Relaxed structures from a DFT study of gaseous ZnCl2; name: zinc dichloride

They can include metastable forms and fragments. An ion may have rearranged or come apart. Learned potentials proposed many of the starting structures.

The cation of ZnCl2 (2 Cl and 1 Zn atoms, charge +1, doublet), relaxed in ωB97X-D3(BJ):
3
pbc="F F F"
Zn 0.068 -0.006 0.026
Cl 1.966 -0.172 0.758
Cl -2.034 0.178 -0.784

The anion of ZnCl2 (2 Cl and 1 Zn atoms, charge -1, doublet), relaxed in ωB97X-D3(BJ):
3
pbc="F F F"
Zn 0.242 -0.087 -0.747
Cl 1.719 -0.115 0.988
Cl -1.962 0.202 -0.242
